Relaxed structures: Imm2 SrSi6N8(100) on Pm-3m BaSnO3(100)

2 cells of SrSi6N8(100) on 5 of BaSnO3(100), with [001] along [012]; the film is strained by −0.5% and −4.1% in the plane and +1.6% along its normal. The learned potential PET-MAD placed the film on the substrate, for up to three pairs of terminations. DFT then relaxed up to 6 Å on each side of the interface, with the rest of the substrate held and the rest of the film rigid, and the same atoms of each slab alone.

The interface (25 Ba, 80 N, 75 O, 60 Si, 25 Sn and 10 Sr atoms), relaxed in r2SCAN+rVV10:
275
Lattice="4.1233 8.2465 0 -8.2465 4.1233 0 0 0 53.76" pbc="T T F"
O -2.065 2.06 6.626
O -6.188 6.183 6.626
O -2.065 6.183 6.626
O 2.059 6.183 6.626
O -2.065 10.307 6.626
Ba -8.245 4.122 6.75
Ba -4.122 4.122 6.75
Ba 0.001 4.122 6.75
Ba -4.122 8.245 6.75
Ba 0.001 8.245 6.75
Sn -2.063 2.059 8.665
O 0 2.06 8.687
O -6.184 4.122 8.687
O -2.061 4.122 8.687
Sn -6.186 6.183 8.665
O -4.123 6.183 8.687
Sn -2.063 6.183 8.665
O 0 6.183 8.687
Sn 2.061 6.183 8.665
O -6.184 8.245 8.687
O -2.061 8.245 8.687
O 2.062 8.245 8.687
O -4.123 10.307 8.687
Sn -2.063 10.306 8.665
O 0 10.307 8.687
O -2.063 2.062 10.736
O -6.186 6.185 10.736
O -2.063 6.185 10.736
O 2.061 6.185 10.736
O -2.063 10.309 10.736
Ba -4.126 4.12 10.765
Ba -0.003 4.12 10.765
Ba -4.126 8.244 10.765
Ba -0.002 8.244 10.765
Ba 4.121 8.244 10.765
O -4.123 2.062 12.799
Sn -2.062 2.062 12.799
O 0 2.062 12.799
O -6.185 4.123 12.799
O -2.062 4.123 12.799
O 2.062 4.123 12.799
Sn -6.185 6.185 12.799
O -4.123 6.185 12.799
Sn -2.062 6.185 12.799
O 0 6.185 12.799
Sn 2.062 6.185 12.799
O -2.062 8.247 12.799
O 2.062 8.246 12.799
O -4.123 10.308 12.799
Sn -2.062 10.308 12.799
Ba 0 0 14.861
O -2.062 2.062 14.861
Ba -4.123 4.123 14.861
Ba 0 4.123 14.861
O -6.185 6.185 14.861
O -2.062 6.185 14.861
O 2.062 6.185 14.861
Ba -4.123 8.246 14.861
Ba 0 8.246 14.861
O -2.062 10.308 14.861
O -4.123 2.062 16.922
Sn -2.062 2.062 16.922
O 0 2.062 16.922
O -6.185 4.123 16.922
O -2.062 4.123 16.922
O 2.062 4.123 16.922
Sn -6.185 6.185 16.922
O -4.123 6.185 16.922
Sn -2.062 6.185 16.922
O 0 6.185 16.922
Sn 2.062 6.185 16.922
O -2.062 8.247 16.922
O 2.062 8.246 16.922
O -4.123 10.308 16.922
Sn -2.062 10.308 16.922
Ba 0 0 18.984
O -2.062 2.062 18.984
Ba -4.123 4.123 18.984
Ba 0 4.123 18.984
O -6.185 6.185 18.984
O -2.062 6.185 18.984
O 2.062 6.185 18.984
Ba -4.123 8.246 18.984
Ba 0 8.246 18.984
O -2.062 10.308 18.984
Sn -2.065 2.043 21.026
O 0.011 2.023 20.962
O -6.144 4.113 21.034
O -2.1 4.116 20.999
Sn -6.175 6.188 21.043
O -4.103 6.217 21.036
O -0.007 6.183 20.963
Sn 2.055 6.189 21.04
O -6.157 8.249 21.04
O 2.037 8.244 21.01
Sn -2.046 6.18 21.06
O -2.054 8.268 21.102
O -4.119 10.327 21.073
Sn -2.08 10.325 21.078
O -0.032 10.284 21.091
Ba 0.003 4.026 22.934
O -1.978 2.112 23.044
Ba -4.125 4.189 22.985
Ba 0.014 0.032 23.134
O -6.196 6.065 23.085
O 1.973 6.263 23.073
Ba -4.023 8.232 23.131
Ba -0.051 8.268 23.062
O -1.959 6.138 23.166
O -2.224 10.402 23.376
O -3.97 2.111 24.643
O -5.98 8.347 24.708
O -4.068 6.13 24.847
O -0.089 2.253 24.898
O 2.001 8.058 24.955
Sn -2.022 1.779 25.116
Sn 1.592 6.065 25.084
O -0.226 5.252 25.203
Sn -6.229 6.44 25.179
Sn -2.131 5.963 25.389
O -6.747 4.414 25.509
Sn -1.643 10.694 25.465
O -1.097 7.576 25.828
N -2.861 9.251 26.476
O -2.097 2.774 26.808
N -4.88 3.7 26.842
O 2.524 6.05 26.819
Si -1.457 8.383 27.218
Si -6.295 4.628 27.309
N -2.53 5.27 27.33
N -6.108 6.436 27.273
Si -3.287 3.741 27.417
Si -4.175 9.985 27.363
N -0.078 9.232 27.568
N -3.56 11.552 27.706
Si -5.051 7.157 28.597
Si -2.855 6.2 28.746
N -1.706 7.487 28.736
N -4.611 8.933 28.739
Si -0.505 10.195 28.878
Sr -0.637 2.333 29.032
N -3.455 3.208 29.039
Sr 1.167 6.796 28.972
N -6.233 4.641 29.074
Si -2.585 11.26 29.115
N -5.768 6.967 30.202
N -2.467 5.36 30.255
Si -1.5 8.05 30.446
Si -4.133 9.291 30.437
N -0.381 9.358 30.39
N 0.146 4.319 30.47
N 2.317 8.472 30.495
N -3.564 10.928 30.469
Si -3.466 3.987 30.569
Si -6.006 5.299 30.588
Si 1.616 3.955 31.203
Si -1.02 5.281 31.204
Si 3.768 8.04 31.247
N -2.974 8.332 31.158
Si 1.103 9.384 31.25
N -2.57 2.785 31.429
N -4.839 4.435 31.422
N -7.553 5.274 31.404
N -0.527 6.914 31.361
N -5.588 9.425 31.369
Si 0.38 2.033 32.854
Si -1.722 3.098 32.858
N 1.569 3.279 32.857
N -1.444 4.789 32.857
Si 2.441 6.156 32.854
Sr -3.84 6.569 32.852
Si 0.34 7.221 32.858
N 3.631 7.402 32.857
N 0.618 8.912 32.857
Sr -1.778 10.693 32.852
N -2.582 2.783 34.318
N -7.593 5.289 34.314
N -0.52 6.906 34.318
N -5.532 9.413 34.314
Si 1.664 3.942 34.483
N -4.955 4.308 34.507
Si -0.968 5.256 34.481
Si 3.726 8.066 34.483
N -2.893 8.431 34.507
Si 1.094 9.379 34.481
Si -3.494 3.939 35.223
N 0.202 4.305 35.198
Si -6.123 5.259 35.225
Si -1.432 8.063 35.223
N 2.264 8.429 35.198
Si -4.062 9.382 35.225
N -2.44 5.284 35.389
N -5.677 6.908 35.391
N -0.378 9.407 35.389
N -3.615 11.031 35.391
Sr -0.747 2.446 36.846
N -3.585 3.279 36.85
Si -2.713 6.156 36.847
Sr 1.314 6.569 36.846
N -1.523 7.402 36.85
Si -0.651 10.279 36.847
N -6.598 4.789 36.85
Si -4.814 7.221 36.85
N -4.536 8.912 36.85
Si -2.753 11.344 36.85
N -2.439 5.289 38.307
N -5.674 6.906 38.311
N -0.378 9.413 38.307
N -3.612 11.029 38.311
Si -3.49 3.942 38.475
N 0.199 4.308 38.5
Si -6.122 5.256 38.474
Si -1.429 8.066 38.475
N 2.261 8.431 38.5
Si -4.061 9.379 38.474
Si 1.66 3.94 39.216
N -4.952 4.305 39.191
Si -0.969 5.259 39.219
Si 3.722 8.063 39.216
N -2.89 8.429 39.191
Si 1.092 9.382 39.219
N -2.584 2.785 39.385
N -7.594 5.284 39.382
N -0.523 6.908 39.385
N -5.532 9.407 39.382
Si 0.38 2.033 40.84
Si -1.722 3.098 40.844
N 1.569 3.279 40.843
N -1.444 4.789 40.843
Si 2.441 6.156 40.84
Sr -3.84 6.569 40.839
Si 0.34 7.221 40.844
N 3.631 7.402 40.843
N 0.618 8.912 40.843
Sr -1.778 10.693 40.839
N -2.566 2.785 42.312
N -7.608 5.298 42.31
N -0.504 6.908 42.312
N -5.546 9.422 42.31
Si 1.678 3.928 42.462
N -4.968 4.278 42.498
Si -0.991 5.268 42.462
Si 3.74 8.051 42.462
N -2.907 8.401 42.498
Si 1.071 9.392 42.462
Si -3.5 3.936 43.202
N 0.216 4.343 43.192
Si -6.125 5.245 43.2
Si -1.438 8.06 43.202
N 2.278 8.467 43.192
Si -4.063 9.368 43.2
N -2.459 5.295 43.361
N -5.667 6.894 43.362
N -0.397 9.419 43.361
N -3.605 11.017 43.362
Sr -0.695 2.504 44.618
Sr 1.367 6.628 44.618
N -3.575 3.234 44.829
N -6.644 4.766 44.827
N -1.513 7.357 44.829
N -4.583 8.889 44.827
Si -2.654 6.068 44.928
Si -4.936 7.207 44.929
Si -0.592 10.192 44.928
Si -2.874 11.331 44.929
N -2.182 5.067 46.234
N -6.019 6.982 46.234
N -0.12 9.19 46.234
N -3.958 11.105 46.234
Si -3.557 4.174 46.278
Si -5.891 5.348 46.269
Si -1.495 8.297 46.278
Si -3.83 9.471 46.269
N -4.971 4.276 47.099
N -2.909 8.399 47.099

The strained slab of Imm2 SrSi6N8(100) alone (80 N, 60 Si and 10 Sr atoms), relaxed in r2SCAN+rVV10:
150
Lattice="4.1233 8.2465 0 -8.2465 4.1233 0 0 0 33.6" pbc="T T F"
N -4.963 4.315 6.544
N -2.901 8.438 6.544
Si -3.565 4.185 7.38
N -2.172 5.054 7.443
Si -5.907 5.355 7.378
N -6.048 6.99 7.439
Si -1.503 8.309 7.38
N -0.11 9.177 7.443
Si -3.846 9.478 7.378
N -3.986 11.114 7.439
Si -2.677 6.072 8.722
Si -4.934 7.198 8.719
Si -0.615 10.195 8.722
Si -2.872 11.321 8.719
N -3.614 3.244 8.833
N -6.634 4.751 8.829
N -1.552 7.367 8.833
N -4.572 8.875 8.829
Sr -0.693 2.553 8.977
Sr 1.369 6.677 8.977
N -2.482 5.299 10.296
N -5.672 6.89 10.292
N -0.421 9.423 10.296
N -3.61 11.013 10.292
Si -3.521 3.939 10.458
N 0.201 4.342 10.45
Si -6.134 5.242 10.454
Si -1.459 8.062 10.458
N 2.262 8.466 10.45
Si -4.072 9.365 10.454
Si 1.664 3.928 11.179
N -4.979 4.289 11.183
Si -1.006 5.268 11.181
Si 3.726 8.051 11.179
N -2.918 8.412 11.183
Si 1.056 9.392 11.18
N -2.583 2.784 11.344
N -7.62 5.297 11.339
N -0.522 6.907 11.344
N -5.559 9.42 11.339
Si 0.366 2.032 12.805
Si -1.736 3.097 12.809
N 1.555 3.279 12.808
N -1.457 4.789 12.808
Si 2.427 6.156 12.805
Sr -3.854 6.569 12.804
Si 0.326 7.22 12.809
N 3.617 7.402 12.808
N 0.604 8.912 12.808
Sr -1.792 10.692 12.804
N -2.595 2.782 14.269
N -7.607 5.289 14.265
N -0.534 6.905 14.269
N -5.546 9.412 14.265
Si 1.65 3.942 14.434
Si -0.982 5.255 14.432
Si 3.712 8.065 14.434
Si 1.08 9.379 14.432
N -4.969 4.307 14.458
N -2.907 8.431 14.458
N 0.188 4.305 15.149
N 2.25 8.428 15.149
Si -3.508 3.939 15.174
Si -6.137 5.258 15.177
Si -1.446 8.062 15.174
Si -4.076 9.382 15.177
N -2.454 5.284 15.34
N -5.691 6.907 15.342
N -0.392 9.407 15.34
N -3.629 11.031 15.342
Sr -0.761 2.446 16.797
N -3.599 3.279 16.801
N -6.612 4.789 16.801
Si -2.727 6.156 16.798
Sr 1.3 6.569 16.797
Si -4.828 7.22 16.802
N -1.537 7.402 16.801
N -4.55 8.912 16.801
Si -0.665 10.279 16.798
Si -2.767 11.344 16.802
N -2.453 5.289 18.258
N -5.688 6.905 18.262
N -0.392 9.412 18.258
N -3.626 11.029 18.262
Si -3.504 3.942 18.427
Si -6.136 5.255 18.425
Si -1.442 8.065 18.427
Si -4.074 9.379 18.425
N 0.185 4.307 18.451
N 2.247 8.431 18.451
N -4.966 4.305 19.142
N -2.904 8.428 19.142
Si 1.646 3.939 19.167
Si -0.983 5.258 19.17
Si 3.708 8.062 19.167
Si 1.078 9.382 19.17
N -2.598 2.784 19.335
N -7.608 5.284 19.333
N -0.536 6.907 19.335
N -5.546 9.407 19.333
Si 0.366 2.032 20.791
Si -1.736 3.097 20.795
N 1.555 3.279 20.794
N -1.457 4.789 20.794
Si 2.427 6.156 20.791
Sr -3.854 6.569 20.79
Si 0.326 7.22 20.795
N 3.617 7.402 20.794
N 0.604 8.912 20.794
Sr -1.792 10.692 20.79
N -2.58 2.784 22.263
N -7.622 5.298 22.261
N -0.518 6.907 22.263
N -5.56 9.421 22.261
Si 1.664 3.927 22.413
N -4.982 4.278 22.449
Si -1.005 5.268 22.413
Si 3.726 8.05 22.413
N -2.921 8.401 22.449
Si 1.057 9.391 22.413
N 0.202 4.343 23.143
N 2.264 8.466 23.143
Si -3.514 3.936 23.153
Si -6.139 5.245 23.151
Si -1.452 8.059 23.153
Si -4.077 9.368 23.151
N -2.473 5.295 23.312
N -5.681 6.893 23.313
N -0.411 9.418 23.312
N -3.619 11.017 23.313
Sr -0.709 2.504 24.569
Sr 1.353 6.627 24.569
N -3.588 3.233 24.78
N -6.658 4.766 24.778
N -1.527 7.356 24.78
N -4.597 8.889 24.778
Si -2.667 6.068 24.879
Si -4.95 7.207 24.88
Si -0.606 10.191 24.879
Si -2.888 11.33 24.88
Si -3.571 4.173 26.229
N -2.196 5.067 26.185
Si -5.905 5.348 26.22
N -6.033 6.981 26.185
Si -1.509 8.296 26.229
N -0.134 9.19 26.185
Si -3.844 9.471 26.22
N -3.972 11.105 26.185
N -4.985 4.275 27.05
N -2.923 8.399 27.05

The interface (25 Ba, 80 N, 75 O, 60 Si, 25 Sn and 10 Sr atoms), relaxed in r2SCAN+rVV10:
275
Lattice="4.1233 8.2465 0 -8.2465 4.1233 0 0 0 56" pbc="T T F"
Sn -2.063 2.06 7.524
O -0.001 2.059 7.505
O -6.182 4.122 7.505
O -2.059 4.122 7.505
Sn -6.187 6.184 7.524
O -4.124 6.182 7.505
Sn -2.063 6.184 7.524
O -0.001 6.182 7.505
Sn 2.06 6.184 7.524
O -6.182 8.245 7.505
O -2.059 8.245 7.505
O 2.064 8.245 7.505
O -4.124 10.306 7.505
Sn -2.063 10.307 7.524
O -0.001 10.306 7.505
O -2.062 2.061 9.55
Ba -4.125 4.12 9.496
Ba -0.002 4.12 9.496
O -6.185 6.184 9.55
O -2.062 6.184 9.55
O 2.062 6.184 9.55
Ba -4.125 8.243 9.496
Ba -0.002 8.243 9.496
Ba 4.122 8.243 9.496
O -2.062 10.307 9.55
O -4.123 2.061 11.606
Sn -2.061 2.06 11.612
O 0.001 2.061 11.606
O -6.183 4.122 11.607
O -2.059 4.122 11.607
Sn -6.184 6.183 11.612
O -4.123 6.184 11.606
Sn -2.061 6.183 11.612
O 0.001 6.184 11.606
Sn 2.062 6.183 11.612
O -6.183 8.245 11.607
O -2.059 8.245 11.607
O 2.064 8.245 11.607
O -4.122 10.308 11.606
Sn -2.061 10.306 11.612
Ba 0 0 13.666
O -2.062 2.062 13.666
Ba -4.123 4.123 13.666
Ba 0 4.123 13.666
O -6.185 6.185 13.666
O -2.062 6.185 13.666
O 2.062 6.185 13.666
Ba -4.123 8.246 13.666
Ba 0 8.246 13.666
O -2.062 10.308 13.666
O -4.123 2.062 15.728
Sn -2.062 2.062 15.728
O 0 2.062 15.728
O -6.185 4.123 15.728
O -2.062 4.123 15.728
O 2.062 4.123 15.728
Sn -6.185 6.185 15.728
O -4.123 6.185 15.728
Sn -2.062 6.185 15.728
O 0 6.185 15.728
Sn 2.062 6.185 15.728
O -2.062 8.247 15.728
O 2.062 8.246 15.728
O -4.123 10.308 15.728
Sn -2.062 10.308 15.728
Ba 0 0 17.79
O -2.062 2.062 17.79
Ba -4.123 4.123 17.79
Ba 0 4.123 17.79
O -6.185 6.185 17.79
O -2.062 6.185 17.79
O 2.062 6.185 17.79
Ba -4.123 8.246 17.79
Ba 0 8.246 17.79
O -2.062 10.308 17.79
O -4.123 2.062 19.851
Sn -2.062 2.062 19.851
O 0 2.062 19.851
O -6.185 4.123 19.851
O -2.062 4.123 19.851
O 2.062 4.123 19.851
Sn -6.185 6.185 19.851
O -4.123 6.185 19.851
Sn -2.062 6.185 19.851
O 0 6.185 19.851
Sn 2.062 6.185 19.851
O -2.062 8.247 19.851
O 2.062 8.246 19.851
O -4.123 10.308 19.851
Sn -2.062 10.308 19.851
O -2.107 2.003 21.874
Ba -8.23 4.123 21.924
Ba 0.026 4.127 21.919
Ba -4.132 4.186 21.918
O -2.092 6.207 21.921
O 2.14 6.278 21.915
Ba -4.14 8.23 21.944
Ba -0.013 8.191 21.898
O -1.995 10.326 21.905
O -6.235 6.096 21.951
O 2.046 4.122 23.788
O 0.012 6.171 23.762
Sn -2.108 2.045 23.851
O -4.103 6.188 23.912
Sn -2.037 10.334 23.912
O -2.063 4.028 23.97
Sn -2.054 6.162 23.992
Sn 2.072 6.189 23.978
O -4.068 10.353 24.013
O -0.082 2.065 24.12
O -6.157 4.085 24.135
Sn -6.169 6.2 24.055
O -2.068 8.33 24.117
O 2.038 8.307 24.129
O -4.125 2.069 24.246
O -1.832 5.989 25.92
O 1.983 6.018 25.946
Ba 0.13 4.206 26.012
O -6.176 6.359 26.035
Ba -4.132 8.412 26.136
Ba -0.039 7.922 26.24
Ba -0.141 0.141 26.325
Ba -4.204 4.303 26.342
O -3.077 10.589 27.218
O 1.889 8.684 27.945
N -0.623 10.03 27.906
N -3.306 6.056 28.08
Si -2.016 10.879 28.429
Si 0.881 9.769 28.649
N -5.998 4.331 28.673
N -0.457 6.662 28.773
N -2.337 2.943 28.861
Si -1.887 5.852 28.894
N -4.42 8.567 28.93
Si -4.314 6.938 29.008
Si -5.202 4.584 30.14
Si -0.776 7.75 30.098
Si -3.165 8.819 30.129
N -2.715 10.46 30.113
Si -2.999 3.67 30.23
N 0.429 8.984 30.235
Sr 3.12 8.113 30.34
N -1.955 5.034 30.372
N -4.961 6.294 30.39
Sr 0.984 4.094 30.584
N -6.016 4.331 31.669
N -0.648 6.952 31.69
N -3.893 8.496 31.703
N -2.769 2.83 31.756
Si 0.361 9.67 31.846
Si -2.287 10.916 31.791
N -0.091 1.829 31.86
N 1.991 5.945 31.889
Si -4.359 6.853 31.948
Si -1.734 5.644 31.959
N -1.126 9.981 32.539
Si -1.286 2.761 32.61
Si -6.879 5.506 32.59
Si 0.803 6.9 32.615
Si -4.788 9.659 32.612
N -3.172 5.984 32.733
N -3.752 11.009 32.749
N -0.793 4.415 32.767
N -5.858 6.888 32.786
N 1.284 8.531 32.784
N -1.721 2.27 34.237
Sr -4.117 4.05 34.233
Si 0.062 4.702 34.238
N -6.955 4.883 34.237
N 0.341 6.394 34.237
Si -6.083 7.761 34.234
Sr -2.056 8.174 34.233
Si 2.124 8.825 34.238
N -4.893 9.007 34.237
Si -4.021 11.884 34.234
N -0.797 4.387 35.698
N -5.809 6.894 35.694
N 1.264 8.51 35.698
N -3.747 11.017 35.694
Si -1.245 2.737 35.861
Si -6.86 5.547 35.862
N -3.171 5.912 35.887
Si 0.816 6.86 35.861
Si -4.798 9.67 35.862
N -1.109 10.036 35.887
N -0.075 1.787 36.578
Si -1.71 5.544 36.603
N 1.986 5.91 36.578
Si -4.339 6.863 36.606
Si 0.352 9.667 36.603
Si -2.277 10.986 36.606
N -2.717 2.765 36.769
N -5.954 4.389 36.771
N -0.656 6.888 36.769
N -3.892 8.512 36.771
Si -2.99 3.637 38.227
Sr 1.037 4.05 38.226
Si -5.092 4.702 38.231
N -1.801 4.883 38.23
N -4.813 6.394 38.23
Si -0.929 7.761 38.227
Sr 3.099 8.174 38.226
Si -3.03 8.825 38.231
N 0.261 9.007 38.23
N -2.752 10.517 38.23
N -2.717 2.771 39.687
N -5.951 4.387 39.691
N -0.655 6.894 39.687
N -3.89 8.51 39.691
N -0.078 1.789 39.88
Si -1.706 5.547 39.856
N 1.983 5.912 39.88
Si -4.338 6.86 39.854
Si 0.356 9.67 39.856
Si -2.276 10.983 39.854
Si -1.247 2.74 40.599
Si -6.864 5.544 40.596
N -3.168 5.91 40.571
Si 0.815 6.863 40.599
Si -4.802 9.667 40.596
N -1.106 10.033 40.571
N -0.8 4.389 40.765
N -5.81 6.888 40.762
N 1.262 8.512 40.765
N -3.748 11.012 40.762
N -1.721 2.27 42.223
Sr -4.117 4.05 42.219
Si 0.062 4.702 42.224
N -6.955 4.883 42.223
N 0.341 6.394 42.223
Si -6.083 7.761 42.22
Sr -2.056 8.174 42.219
Si 2.124 8.825 42.224
N -4.893 9.007 42.223
Si -4.021 11.884 42.22
N -0.781 4.389 43.692
N -5.823 6.903 43.69
N 1.28 8.512 43.692
N -3.762 11.026 43.69
Si -1.268 2.749 43.842
Si -6.846 5.532 43.842
Si 0.793 6.873 43.842
Si -4.784 9.655 43.842
N -3.184 5.883 43.878
N -1.123 10.006 43.878
N -0.061 1.825 44.572
Si -1.716 5.541 44.582
N 2 5.948 44.572
Si -4.34 6.849 44.58
Si 0.346 9.664 44.582
Si -2.279 10.973 44.58
N -2.736 2.776 44.742
N -5.944 4.375 44.742
N -0.675 6.9 44.742
N -3.883 8.498 44.742
Sr 1.089 4.109 45.998
Sr 3.151 8.232 45.998
N -1.79 4.838 46.209
N -4.86 6.371 46.207
N 0.271 8.961 46.209
N -2.799 10.494 46.207
Si -2.931 3.549 46.308
Si -5.213 4.689 46.309
Si -0.869 7.673 46.308
Si -3.151 8.812 46.309
N -2.459 2.548 47.614
N -6.297 4.463 47.614
N -0.398 6.671 47.614
Si -4.107 6.953 47.649
N -4.235 8.586 47.614
Si -2.045 11.076 47.649
Si -1.772 5.778 47.658
Si 0.289 9.901 47.658
N -3.186 5.88 48.479
N -1.125 10.004 48.479
